Relaxed structures from a DFT study of the intrinsic stacking fault on (111) in a random zinc-blende Zn0.667Be0.333Se alloy

They can include metastable forms and reference structures, such as a clean host or a free molecule. Learned potentials proposed many of the starting structures, and made any amorphous part.

The alloy (Be24Se72Zn48), relaxed in r2SCAN:
144
Lattice="11.6601 -6.732 0 0 13.464 0 1.9434 1.122 19.0667" pbc="T T T"
Zn 11.647 -2.256 0.321
Zn 9.73 1.208 0.329
Zn 1.969 7.918 0.312
Zn 3.811 11.189 0.332
Zn 7.755 -2.36 0.434
Zn 5.841 1.158 0.413
Zn 3.987 4.532 0.438
Be 7.87 4.564 0.379
Be 11.592 4.555 0.395
Be 5.882 7.838 0.381
Zn 1.913 1.08 0.463
Be 9.642 7.785 0.483
Se 7.94 4.55 2.653
Se 11.674 4.66 2.697
Se 1.963 7.855 2.744
Se 5.915 7.91 2.653
Se 11.648 -2.285 2.754
Se 5.728 1.148 2.834
Se 9.708 1.113 2.762
Se 9.582 7.802 2.76
Se 3.728 11.289 2.771
Se 7.69 -2.414 2.859
Se 2.064 1.044 2.903
Se 3.952 4.321 2.871
Be 9.745 5.644 3.448
Zn 11.662 2.347 3.542
Zn 11.642 -4.582 3.563
Zn 9.658 -1.18 3.589
Be 3.912 2.17 3.615
Zn 7.745 2.288 3.577
Zn 1.975 5.566 3.572
Zn 5.919 5.635 3.556
Be 7.721 8.922 3.566
Zn 3.935 9.008 3.573
Be 1.941 12.352 3.563
Zn 5.748 -1.147 3.68
Se 9.725 5.589 5.713
Se 4.011 2.156 5.875
Se 7.621 9.04 5.895
Se 2.094 12.228 5.852
Se 11.682 -4.561 5.999
Se 9.519 -1.223 6.016
Se 7.603 2.198 6.021
Se 11.632 2.231 5.977
Se 1.934 5.611 5.996
Se 5.832 5.834 6.008
Se 4.025 9.091 6.021
Se 5.788 -1.121 6.136
Be 7.667 -2.277 6.726
Zn 3.941 4.447 6.741
Zn 7.773 4.534 6.742
Zn 11.686 4.541 6.745
Zn 9.611 7.827 6.695
Zn 11.59 -2.265 6.775
Zn 2.037 1.028 6.803
Be 5.784 1.093 6.761
Zn 9.634 1.089 6.794
Zn 2.021 7.916 6.773
Be 5.812 7.968 6.774
Be 3.909 11.217 6.778
Se 7.739 -2.264 8.975
Se 5.73 1.185 9.035
Se 9.688 7.715 9.144
Se 5.673 7.939 9.076
Se 3.735 11.163 9.082
Se 11.668 -2.278 9.193
Se 9.75 1.148 9.222
Se 3.922 4.294 9.173
Se 7.927 4.576 9.178
Se 11.676 4.685 9.197
Se 2.066 7.925 9.203
Se 2.099 1.009 9.277
Zn 5.763 -1.128 9.861
Be 3.933 2.181 9.94
Zn 2.015 5.599 9.944
Zn 5.839 5.627 9.92
Be 9.751 5.632 9.931
Be 3.852 9.044 9.907
Zn 7.732 8.957 9.922
Be 1.964 12.308 9.943
Zn 11.683 -4.586 9.957
Zn 9.672 -1.157 9.989
Zn 7.729 2.268 9.973
Zn 11.729 2.36 9.971
Se 4.024 2.268 12.208
Se 9.696 5.604 12.171
Se 3.805 9.079 12.202
Se 1.972 12.21 12.213
Se 5.97 -1.061 12.308
Se 11.54 -4.439 12.387
Se 9.608 -1.168 12.431
Se 7.699 2.163 12.421
Se 11.793 2.318 12.402
Se 5.83 5.487 12.358
Se 1.967 5.617 12.357
Se 7.849 9.064 12.359
Be 9.688 -3.344 13.121
Zn 3.908 -0.022 13.064
Be 7.776 -0.012 13.107
Zn 1.985 3.313 13.075
Be 5.854 3.327 13.069
Zn 9.723 3.369 13.126
Zn 11.672 6.682 13.08
Zn 7.768 6.752 13.115
Be 1.973 10.118 13.113
Zn 11.64 0.002 13.153
Zn 3.923 6.813 13.152
Zn 5.796 10.128 13.155
Se 7.809 -0.015 15.343
Se 5.858 3.382 15.315
Se 9.714 -3.38 15.357
Se 3.848 -0.177 15.504
Se 2 3.299 15.503
Se 11.63 6.576 15.522
Se 7.603 6.863 15.55
Se 1.931 10.12 15.461
Se 11.842 0.064 15.578
Se 9.865 3.47 15.564
Se 3.901 6.932 15.604
Se 5.631 10.06 15.607
Zn 7.715 -2.289 16.238
Zn 5.813 1.099 16.173
Zn 3.935 4.564 16.246
Zn 11.681 -2.271 16.287
Zn 9.766 1.136 16.266
Zn 7.799 4.548 16.287
Be 11.728 4.492 16.305
Zn 9.695 7.841 16.338
Be 1.991 7.959 16.257
Be 3.768 11.182 16.283
Zn 1.916 1.035 16.378
Be 5.784 7.937 16.351
Se 1.953 7.88 18.496
Se 5.835 1.139 18.595
Se 11.681 4.656 18.614
Se 5.972 7.943 18.62
Se 3.675 11.335 18.552
Se 11.65 -2.464 18.723
Se 9.719 1.057 18.692
Se 3.965 4.483 18.673
Se 7.978 4.591 18.726
Se 7.735 11.062 18.678
Se 13.447 7.821 18.822
Se 9.719 7.866 18.795

The alloy (Be24Se72Zn48), relaxed in r2SCAN:
144
Lattice="11.6601 -6.732 0 0 13.464 0 -1.9434 1.122 19.0675" pbc="T T T"
Zn 9.739 1.212 0.328
Zn -0.002 4.472 0.325
Zn 1.961 7.912 0.287
Zn 7.763 -2.359 0.442
Zn 1.912 1.067 0.44
Zn 3.967 4.531 0.432
Be 7.882 4.57 0.371
Be 11.59 4.551 0.383
Be 5.87 7.844 0.395
Zn 3.788 11.183 0.357
Zn 5.833 1.173 0.451
Be 9.651 7.771 0.473
Se 7.973 4.553 2.637
Se 1.947 7.848 2.712
Se 9.61 7.769 2.746
Se 5.899 7.91 2.673
Se 0.015 11.385 2.693
Se 9.74 1.127 2.759
Se 0.015 4.445 2.759
Se 3.675 11.274 2.799
Se 7.715 -2.42 2.867
Se 2.048 1.025 2.876
Se 5.707 1.176 2.88
Se 3.904 4.321 2.864
Zn -0.014 2.146 3.548
Zn 5.917 5.591 3.47
Be 9.782 5.621 3.485
Be 7.769 8.881 3.525
Zn 5.729 -1.163 3.595
Zn 9.69 -1.169 3.572
Be 3.839 2.181 3.633
Zn 7.77 2.298 3.553
Zn 1.968 5.603 3.631
Zn 3.885 8.987 3.609
Zn 0.034 9.088 3.572
Be 1.889 12.365 3.612
Se 9.886 5.503 5.795
Se 7.804 8.882 5.804
Se 3.713 2.179 5.903
Se 5.854 5.595 5.897
Se 5.633 -1.234 6.022
Se 9.707 -1.121 5.996
Se 0.112 2.163 5.98
Se 7.748 2.236 5.986
Se 0.137 9.104 6.022
Se 1.903 12.344 5.956
Se 1.937 5.837 6.065
Se 3.749 9.059 6.065
Zn 7.709 -2.315 6.72
Be 1.91 1.067 6.713
Zn 5.785 7.867 6.744
Be 0.041 11.239 6.727
Be 3.76 11.225 6.73
Zn 5.734 1.092 6.767
Zn 9.795 1.187 6.773
Zn 0.043 4.466 6.784
Zn 3.867 4.487 6.757
Zn 7.855 4.536 6.772
Zn 9.774 7.753 6.779
Be 1.911 7.975 6.824
Se 1.857 1.178 9.003
Se 3.833 11.234 8.978
Se 1.78 7.943 9.111
Se -0.144 11.178 9.052
Se 7.776 -2.295 9.151
Se 5.862 1.154 9.199
Se 9.841 1.195 9.203
Se 0.029 4.301 9.205
Se 4.033 4.563 9.192
Se 7.808 4.682 9.216
Se 5.82 7.732 9.18
Se 9.86 7.742 9.259
Zn 9.765 -1.134 9.938
Be 0.05 2.174 9.916
Zn 1.954 5.624 9.941
Be 5.869 5.63 9.928
Be 9.747 5.581 9.941
Zn 3.846 8.984 9.919
Be -0.038 9.059 9.907
Zn 1.863 12.352 9.871
Zn 5.79 -1.151 9.969
Zn 3.841 2.254 9.979
Zn 7.841 2.355 9.972
Zn 7.81 8.888 9.986
Se 0.141 2.262 12.195
Se 9.751 5.483 12.212
Se 5.809 5.602 12.171
Se -0.085 9.088 12.201
Se 2.082 -1.058 12.314
Se 5.723 -1.167 12.418
Se 9.731 -1.112 12.353
Se 3.813 2.157 12.424
Se 7.903 2.318 12.402
Se 1.944 5.486 12.374
Se 7.658 9.032 12.405
Se 3.963 9.069 12.361
Zn 9.77 -3.415 13.072
Be 5.799 -3.336 13.126
Be 3.893 -0.015 13.109
Be 1.969 3.321 13.071
Zn 5.834 3.368 13.13
Be 9.744 3.389 13.111
Zn 7.786 6.682 13.075
Zn 0.03 6.817 13.142
Zn 3.884 6.755 13.117
Zn 0.023 13.445 13.07
Zn 7.747 0.003 13.159
Zn 1.91 10.13 13.158
Se 3.93 -0.018 15.349
Se 1.975 3.375 15.318
Se 5.826 10.09 15.365
Se 9.776 -3.433 15.498
Se 9.704 3.389 15.456
Se 7.74 6.576 15.517
Se -0.032 13.288 15.507
Se 7.949 0.064 15.582
Se 5.976 3.469 15.569
Se 0.014 6.932 15.596
Se 3.718 6.862 15.552
Se 1.747 10.061 15.609
Zn 1.936 1.095 16.184
Be 9.763 1.224 16.249
Zn 0.051 4.565 16.234
Zn 7.799 -2.273 16.292
Zn 5.878 1.139 16.286
Zn 3.912 4.548 16.297
Be 7.842 4.492 16.298
Zn 5.808 7.845 16.34
Be 1.898 7.937 16.347
Be -0.119 11.182 16.278
Zn 3.827 11.176 16.256
Zn 9.69 7.764 16.363
Se 9.721 1.14 18.486
Se -0.218 11.332 18.544
Se 1.96 1.13 18.609
Se 7.795 4.655 18.602
Se 2.082 7.942 18.617
Se 7.769 -2.467 18.73
Se 5.826 1.067 18.716
Se 0.075 4.472 18.658
Se 4.088 4.598 18.739
Se 3.84 11.071 18.7
Se 9.56 7.811 18.805
Se 5.827 7.872 18.797

The alloy (Be24Se72Zn48), relaxed in r2SCAN:
144
Lattice="11.6601 -6.732 0 0 13.464 0 0 -2.244 19.0693" pbc="T T T"
Zn 9.739 1.209 0.31
Zn 0 4.48 0.322
Zn 1.967 7.914 0.287
Zn 3.803 11.172 0.335
Zn 5.828 1.168 0.447
Zn 3.978 4.538 0.401
Be 11.585 4.548 0.395
Be 7.865 4.577 0.377
Be 5.867 7.834 0.384
Zn 7.764 -2.358 0.452
Zn 1.917 1.079 0.473
Be 9.645 7.776 0.482
Se 7.932 4.572 2.65
Se 9.742 1.118 2.737
Se 1.967 7.847 2.713
Se 5.882 7.897 2.663
Se 0.008 11.376 2.704
Se 9.588 -5.68 2.754
Se 3.706 -2.209 2.771
Se 3.929 4.346 2.827
Se 0.019 4.465 2.755
Se 7.71 -2.419 2.881
Se 2.063 1.052 2.915
Se 5.702 1.177 2.877
Be 7.713 -4.584 3.53
Zn 11.633 -4.565 3.542
Zn 7.775 2.295 3.503
Be 9.752 5.627 3.473
Zn 5.73 -1.158 3.618
Zn 9.687 -1.165 3.585
Be 1.927 -1.118 3.552
Be 3.878 2.251 3.644
Zn 1.994 5.596 3.613
Zn 5.886 5.614 3.572
Zn 3.898 8.983 3.639
Zn 0.036 9.061 3.562
Se 7.577 -4.621 5.813
Se 2.054 -1.216 5.828
Se 9.757 5.537 5.763
Se 7.782 2.237 5.925
Se 3.869 2.456 5.919
Se 11.64 -4.492 5.972
Se 9.682 -1.145 6.012
Se 5.698 5.698 6.036
Se 0.175 8.875 6.003
Se 5.649 -1.195 6.055
Se 2.076 5.732 6.052
Se 3.864 8.975 6.107
Zn 9.624 -5.664 6.67
Be 3.824 -2.287 6.749
Zn 1.991 1.072 6.706
Zn 7.74 4.521 6.729
Be 5.749 7.853 6.717
Zn 7.691 -2.346 6.753
Zn 5.776 1.154 6.768
Zn 9.761 1.151 6.821
Zn 0.074 4.535 6.782
Be 3.856 4.585 6.783
Be 1.998 7.853 6.826
Zn 0.07 11.182 6.791
Se 3.77 -2.182 9.027
Se 5.814 7.867 8.967
Se 9.712 -5.655 9.108
Se 1.979 0.93 9.146
Se 3.735 4.561 9.084
Se 1.814 7.795 9.116
Se 7.803 -2.235 9.191
Se 5.97 1.208 9.2
Se 7.773 4.368 9.169
Se 0.126 4.553 9.209
Se 9.741 1.306 9.256
Se 0.143 11.126 9.269
Be 1.981 -1.177 9.93
Zn 0.054 2.215 9.906
Zn 3.885 2.253 9.935
Be 7.808 2.27 9.939
Zn 5.797 5.612 9.903
Be 1.915 5.669 9.92
Zn 3.836 8.982 9.874
Zn 7.752 -4.524 9.991
Zn 5.783 -1.113 9.962
Zn 9.778 -1.032 9.979
Zn 9.75 5.539 9.979
Be 0.029 8.95 9.956
Se 2.081 -1.094 12.202
Se 7.749 2.242 12.179
Se 1.861 5.711 12.209
Se 0.035 8.854 12.223
Se 0.013 2.244 12.329
Se 5.905 5.703 12.349
Se 4.032 9.042 12.318
Se 7.671 -4.535 12.43
Se 5.759 -1.208 12.415
Se 9.847 -1.054 12.408
Se 3.881 2.118 12.367
Se 9.599 5.67 12.4
Be 5.839 -3.377 13.112
Zn 0.048 -0.048 13.08
Be 3.914 -0.044 13.068
Zn 7.778 0.002 13.127
Zn 9.728 3.322 13.082
Zn 1.965 3.439 13.141
Zn 5.819 3.392 13.111
Be 0.028 6.754 13.112
Be 7.742 6.758 13.125
Zn 1.971 10.085 13.071
Zn 9.7 -3.369 13.16
Zn 3.855 6.763 13.155
Se 3.919 0.011 15.316
Se 5.872 -3.38 15.352
Se 7.77 6.723 15.362
Se 0.056 -0.065 15.505
Se 11.646 0.025 15.457
Se 9.687 3.216 15.524
Se 5.66 3.498 15.545
Se 1.91 9.926 15.51
Se 9.895 -3.303 15.583
Se 7.922 0.104 15.566
Se 1.955 3.564 15.592
Se 3.69 6.7 15.605
Zn 3.877 -2.267 16.189
Zn 1.994 1.197 16.236
Be 0.048 4.591 16.247
Zn 9.738 -5.637 16.298
Zn 7.822 -2.227 16.284
Be 9.783 1.132 16.303
Zn 5.857 1.182 16.288
Zn 7.749 4.479 16.339
Be 3.84 4.574 16.336
Be 1.823 7.818 16.279
Zn 5.772 7.811 16.25
Zn 11.636 4.402 16.383
Se 0.01 4.509 18.481
Se 1.724 7.967 18.546
Se 3.894 -2.237 18.614
Se 9.731 1.294 18.611
Se 4.025 4.58 18.599
Se 9.714 -5.83 18.736
Se 7.766 -2.303 18.714
Se 2.02 1.107 18.661
Se 6.034 1.225 18.728
Se 5.797 7.696 18.692
Se 11.508 4.45 18.828
Se 7.77 4.507 18.795

The alloy (Be24Se72Zn48), relaxed in r2SCAN:
144
Lattice="11.6601 -6.732 0 0 13.464 0 -1.9434 1.122 19.0692" pbc="T T T"
Zn 9.741 1.216 0.319
Zn 0 4.479 0.316
Zn 1.969 7.907 0.301
Zn 7.765 -2.352 0.442
Zn 5.842 1.164 0.436
Zn 3.973 4.517 0.43
Be 7.866 4.575 0.367
Be 11.584 4.56 0.392
Be 5.87 7.841 0.393
Zn 3.796 11.173 0.362
Zn 1.912 1.063 0.461
Be 9.633 7.787 0.469
Se 7.935 4.569 2.636
Se 0.023 4.46 2.749
Se 1.966 7.831 2.729
Se 9.573 7.805 2.738
Se 5.899 7.91 2.67
Se -0.003 11.402 2.699
Se 9.739 1.13 2.75
Se 3.697 11.251 2.804
Se 7.726 -2.4 2.868
Se 2.05 1.015 2.903
Se 5.735 1.152 2.862
Se 3.929 4.285 2.861
Zn -0.03 2.154 3.508
Zn 7.775 2.308 3.541
Zn 5.887 5.609 3.515
Be 9.734 5.66 3.453
Be 7.726 8.922 3.547
Zn 0.037 9.091 3.522
Zn 5.743 -1.171 3.614
Zn 9.704 -1.159 3.583
Be 3.882 2.143 3.625
Zn 2.002 5.568 3.619
Zn 3.904 8.969 3.637
Be 1.911 12.335 3.597
Se 9.699 5.652 5.721
Se 7.605 9.029 5.839
Se 3.887 2.031 5.878
Se -0.025 2.225 5.924
Se 2.029 12.229 5.91
Se 5.688 -1.239 6.046
Se 9.749 -1.085 6.005
Se 7.792 2.282 5.969
Se 5.705 5.677 5.954
Se 0.181 9.094 5.951
Se 2.103 5.669 6.053
Se 3.883 8.952 6.098
Be 3.849 -0.102 6.681
Zn 1.981 3.315 6.739
Zn 9.799 3.437 6.732
Zn 7.749 6.743 6.738
Be 5.764 10.062 6.712
Zn 0.021 13.404 6.749
Zn 9.646 -3.4 6.753
Zn 7.695 -0.02 6.76
Zn 5.758 3.366 6.752
Zn 0.083 6.817 6.8
Be 3.928 6.763 6.784
Be 2.005 10.098 6.754
Se 3.845 -0.003 8.945
Se 1.851 10.052 9.045
Se 5.872 10.068 8.961
Se 4.03 6.645 9.053
Se 9.821 -3.446 9.2
Se 7.768 0.042 9.187
Se 1.795 3.28 9.171
Se 5.808 3.472 9.196
Se 9.871 3.489 9.18
Se 7.806 6.549 9.2
Se 0.035 6.939 9.232
Se -0.156 13.517 9.22
Zn 5.776 -1.146 9.924
Zn 9.769 -1.113 9.944
Be -0.016 2.205 9.949
Zn 1.974 5.605 9.935
Be 5.855 5.596 9.887
Zn 7.777 8.893 9.937
Zn 3.894 8.961 9.872
Be 0.003 9.08 9.935
Zn 1.896 12.349 9.901
Zn 3.844 2.225 9.971
Zn 7.849 2.352 9.962
Be 9.726 5.588 9.969
Se 5.791 5.609 12.148
Se 0.115 2.274 12.226
Se 9.724 5.5 12.24
Se -0.087 9.092 12.229
Se 2.083 -1.056 12.346
Se 3.96 9.064 12.328
Se 5.717 -1.16 12.386
Se 9.735 -1.111 12.364
Se 3.825 2.145 12.421
Se 7.909 2.326 12.397
Se 1.95 5.471 12.371
Se 7.632 9.046 12.367
Zn 9.739 -3.412 13.086
Be 5.785 -3.33 13.103
Be 3.898 -0.017 13.119
Zn 7.743 0.007 13.146
Be 1.969 3.312 13.073
Zn 5.838 3.378 13.12
Be 9.739 3.401 13.13
Zn 7.753 6.702 13.077
Zn 3.877 6.759 13.114
Zn 0.012 13.449 13.085
Zn 0.039 6.811 13.152
Zn 1.918 10.126 13.168
Se 1.974 3.369 15.32
Se 5.819 10.096 15.345
Se 3.933 -0.016 15.355
Se 9.761 -3.431 15.507
Se 9.7 3.394 15.467
Se 7.73 6.587 15.517
Se 3.713 6.865 15.547
Se -0.037 13.289 15.522
Se 7.948 0.07 15.571
Se 5.976 3.477 15.56
Se 0.015 6.928 15.603
Se 1.747 10.06 15.619
Zn 1.936 1.091 16.194
Be 9.762 1.226 16.249
Zn 0.047 4.557 16.236
Zn 7.785 -2.263 16.287
Zn 5.881 1.147 16.277
Zn 3.909 4.549 16.288
Be 7.836 4.502 16.301
Zn 5.799 7.855 16.334
Be -0.121 11.182 16.292
Zn 3.828 11.178 16.258
Zn 9.683 7.767 16.375
Be 1.897 7.935 16.354
Se 9.726 1.145 18.484
Se 1.957 1.123 18.62
Se 7.789 4.664 18.607
Se 2.085 7.934 18.622
Se -0.22 11.33 18.56
Se 7.767 -2.457 18.723
Se 5.834 1.067 18.704
Se 0.075 4.464 18.663
Se 4.089 4.59 18.727
Se 3.847 11.068 18.701
Se 9.553 7.821 18.817
Se 5.821 7.876 18.789

The alloy (Be24Se72Zn48), relaxed in r2SCAN:
144
Lattice="11.6601 -6.732 0 0 13.464 0 0 -2.244 19.0703" pbc="T T T"
Zn 11.657 -2.254 0.315
Zn 9.745 1.218 0.309
Zn 1.969 7.919 0.295
Zn 7.764 -2.347 0.432
Zn 5.836 1.162 0.436
Zn 3.977 4.515 0.428
Be 7.863 4.579 0.372
Be 11.582 4.561 0.391
Be 5.866 7.838 0.395
Zn 3.8 11.173 0.356
Zn 1.909 1.069 0.47
Be 9.637 7.787 0.482
Se 7.926 4.576 2.642
Se 9.748 1.137 2.737
Se 0.01 4.453 2.748
Se 11.658 4.667 2.697
Se 1.962 7.845 2.722
Se 5.89 7.905 2.675
Se 9.577 -5.66 2.758
Se 3.707 -2.215 2.796
Se 7.72 -2.389 2.856
Se 2.043 1.018 2.912
Se 5.725 1.148 2.863
Se 3.929 4.275 2.858
Be 7.717 -4.53 3.528
Zn 7.773 2.304 3.507
Zn 5.871 5.606 3.542
Be 9.735 5.649 3.465
Zn 0.036 9.096 3.543
Zn 11.631 -4.573 3.552
Zn 5.743 -1.167 3.631
Be 1.919 -1.136 3.576
Zn 9.696 -1.146 3.572
Be 3.875 2.136 3.641
Zn 1.998 5.571 3.566
Zn 3.9 8.972 3.647
Se 9.702 5.623 5.739
Se 7.582 -4.407 5.799
Se 2.044 -1.25 5.87
Se 3.872 2.025 5.905
Se 7.785 2.274 5.927
Se 11.641 -4.489 5.98
Se 9.734 -1.055 5.993
Se 2.087 5.686 5.987
Se 5.667 5.67 5.99
Se 0.174 9.102 5.979
Se 5.682 -1.226 6.071
Se 3.865 8.961 6.114
Zn 7.736 6.773 6.644
Be 5.748 -3.393 6.72
Zn 9.61 -3.37 6.718
Zn 0.054 -0.083 6.701
Be 3.822 -0.118 6.705
Zn 7.689 0.002 6.789
Zn 5.772 3.34 6.754
Zn 2 3.372 6.762
Zn 9.768 3.393 6.776
Zn 0.088 6.805 6.785
Be 3.863 6.772 6.793
Be 1.994 10.121 6.78
Se 5.831 -3.382 8.973
Se 3.727 -0.086 8.988
Se 3.788 6.675 9.075
Se 7.82 6.711 9.075
Se 1.812 10.169 9.093
Se 9.71 -3.333 9.154
Se 0.116 -0.093 9.157
Se 7.758 0.117 9.227
Se 9.746 3.195 9.231
Se 5.958 3.272 9.191
Se 1.986 3.553 9.201
Se 0.154 6.842 9.219
Be 1.951 -1.161 9.872
Zn 5.758 -1.126 9.922
Zn 0.055 2.242 9.908
Zn 3.888 2.188 9.929
Be 7.807 2.228 9.94
Zn 5.825 5.604 9.928
Be 1.948 5.694 9.948
Be 0.029 8.968 9.939
Zn 3.838 8.996 9.875
Zn 7.75 -4.5 9.984
Zn 9.787 -1.035 9.972
Zn 9.749 5.531 9.967
Se 2.075 -1.092 12.169
Se 7.752 2.241 12.189
Se 1.862 5.711 12.236
Se 0.03 8.874 12.22
Se 0.018 2.249 12.336
Se 4.027 9.042 12.327
Se 7.669 -4.519 12.426
Se 5.759 -1.216 12.387
Se 9.856 -1.047 12.405
Se 3.888 2.084 12.364
Se 5.906 5.7 12.374
Se 9.594 5.68 12.392
Be 5.834 -3.375 13.111
Be 3.912 -0.064 13.063
Zn 0.051 -0.048 13.072
Zn 7.777 -0.002 13.121
Zn 9.725 3.335 13.089
Zn 1.979 3.427 13.148
Zn 5.816 3.381 13.118
Be 0.03 6.767 13.12
Be 7.74 6.767 13.127
Zn 1.968 10.097 13.07
Zn 9.704 -3.362 13.161
Zn 3.856 6.766 13.175
Se 3.918 -0.004 15.313
Se 5.872 -3.379 15.351
Se 7.77 6.728 15.364
Se 0.058 -0.066 15.497
Se 11.646 0.029 15.462
Se 9.681 3.22 15.526
Se 1.907 9.927 15.51
Se 9.9 -3.301 15.582
Se 7.921 0.104 15.56
Se 5.655 3.493 15.553
Se 1.961 3.558 15.6
Se 3.689 6.697 15.624
Zn 3.876 -2.275 16.196
Zn 1.998 1.189 16.238
Be 0.052 4.592 16.249
Zn 9.743 -5.637 16.291
Zn 7.825 -2.225 16.274
Be 9.781 1.133 16.301
Zn 5.853 1.175 16.287
Zn 7.743 4.483 16.34
Be 1.822 7.822 16.287
Zn 5.772 7.814 16.256
Zn 11.633 4.404 16.379
Be 3.84 4.567 16.354
Se 0.014 4.512 18.484
Se 3.894 -2.24 18.621
Se 9.73 1.301 18.608
Se 4.025 4.568 18.624
Se 1.723 7.973 18.555
Se 9.711 -5.825 18.727
Se 7.776 -2.295 18.701
Se 2.019 1.1 18.665
Se 6.034 1.222 18.727
Se 5.791 7.7 18.699
Se 7.765 4.512 18.797
Se 11.497 4.458 18.822

The alloy (Be24Se72Zn48), relaxed in r2SCAN:
144
Lattice="11.6601 -6.732 0 0 13.464 0 1.9434 1.122 19.067" pbc="T T T"
Zn 11.662 -2.253 0.321
Zn 9.746 1.223 0.315
Zn 1.963 7.91 0.31
Zn 3.797 11.177 0.348
Zn 7.754 -2.352 0.439
Zn 5.84 1.155 0.437
Zn 3.977 4.516 0.438
Be 7.864 4.577 0.372
Be 11.584 4.56 0.396
Be 5.87 7.834 0.39
Zn 1.906 1.069 0.456
Be 9.635 7.792 0.479
Se 7.932 4.577 2.641
Se 9.753 1.15 2.745
Se 11.663 4.671 2.704
Se 1.957 7.835 2.74
Se 5.9 7.902 2.666
Se 11.689 -2.276 2.755
Se 9.576 7.816 2.753
Se 3.704 11.261 2.788
Se 7.709 -2.392 2.867
Se 2.044 1.022 2.896
Se 5.736 1.142 2.864
Se 3.936 4.282 2.871
Be 9.738 5.664 3.45
Zn 11.635 -4.574 3.549
Zn 9.699 -1.148 3.535
Zn 7.774 2.31 3.524
Zn 5.884 5.61 3.55
Be 7.712 8.932 3.543
Be 3.88 2.13 3.617
Zn 11.703 2.371 3.57
Zn 2.009 5.568 3.622
Zn 3.909 8.978 3.6
Be 1.921 12.344 3.58
Zn 5.732 -1.17 3.655
Se 9.706 5.654 5.71
Se 7.575 9.049 5.83
Se 9.739 -1.064 5.946
Se 3.878 2.012 5.865
Se 7.782 2.288 5.948
Se 2.052 12.242 5.885
Se 11.65 -4.503 5.976
Se 11.852 2.383 6.012
Se 5.693 5.685 6
Se 5.663 -1.233 6.101
Se 2.111 5.675 6.055
Se 3.887 8.973 6.053
Zn 9.621 -3.368 6.684
Be 3.822 -0.083 6.75
Zn 7.699 -0.013 6.734
Zn 5.738 3.343 6.731
Zn 9.772 3.444 6.743
Zn 11.704 6.642 6.734
Zn 7.763 6.766 6.704
Be 2.059 10.14 6.745
Zn 11.732 0.066 6.773
Zn 2.02 3.324 6.768
Be 3.907 6.825 6.787
Be 5.733 10.061 6.756
Se 5.737 10.023 9.045
Se 2.102 10.205 9.034
Se 9.723 -3.389 9.111
Se 3.72 0.053 9.074
Se 7.923 6.638 9.148
Se 3.926 6.919 9.058
Se 7.745 0.006 9.152
Se 11.667 0.04 9.196
Se 2.063 3.279 9.21
Se 5.669 3.278 9.164
Se 9.713 3.491 9.19
Se 11.679 6.536 9.199
Zn 11.674 -4.584 9.942
Zn 5.73 -1.129 9.898
Be 3.872 2.185 9.93
Zn 11.762 2.362 9.93
Zn 2.03 5.629 9.912
Zn 5.825 5.604 9.916
Be 9.754 5.588 9.93
Be 3.876 9.049 9.853
Be 1.962 12.302 9.883
Zn 9.7 -1.137 10.018
Zn 7.737 2.277 10.001
Zn 7.751 8.946 9.95
Se 4.005 2.252 12.211
Se 9.687 5.604 12.179
Se 3.79 9.07 12.168
Se 1.966 12.216 12.178
Se 5.955 -1.07 12.347
Se 1.975 5.616 12.337
Se 11.531 -4.43 12.379
Se 7.713 2.161 12.446
Se 11.802 2.327 12.372
Se 5.824 5.47 12.357
Se 7.837 9.059 12.388
Se 9.62 -1.159 12.457
Be 9.683 -3.341 13.133
Zn 3.889 -0.03 13.08
Be 7.775 -0.017 13.125
Zn 11.659 0.014 13.15
Zn 1.979 3.315 13.075
Be 5.849 3.311 13.071
Zn 9.738 3.372 13.135
Zn 7.756 6.743 13.127
Zn 11.67 6.687 13.068
Zn 3.923 6.812 13.145
Be 1.972 10.125 13.092
Zn 5.772 10.114 13.165
Se 5.855 3.372 15.318
Se 9.712 -3.377 15.367
Se 7.81 -0.018 15.361
Se 1.93 10.124 15.447
Se 3.84 -0.178 15.517
Se 1.991 3.304 15.501
Se 11.627 6.58 15.51
Se 11.845 0.071 15.573
Se 9.869 3.469 15.57
Se 3.901 6.93 15.595
Se 7.598 6.854 15.559
Se 5.624 10.054 15.617
Zn 5.811 1.093 16.187
Zn 3.933 4.561 16.236
Be 1.993 7.962 16.246
Zn 7.708 -2.294 16.251
Zn 11.679 -2.263 16.292
Zn 9.768 1.137 16.276
Zn 7.796 4.538 16.293
Be 11.73 4.499 16.297
Zn 9.691 7.841 16.335
Be 3.761 11.179 16.288
Zn 1.907 1.039 16.376
Be 5.78 7.931 16.357
Se 1.954 7.878 18.483
Se 5.837 1.128 18.612
Se 11.677 4.668 18.605
Se 5.966 7.933 18.627
Se 3.664 11.33 18.558
Se 11.652 -2.453 18.73
Se 9.724 1.066 18.703
Se 3.964 4.469 18.661
Se 7.976 4.585 18.733
Se 7.729 11.062 18.694
Se 13.436 7.822 18.818
Se 9.711 7.875 18.79
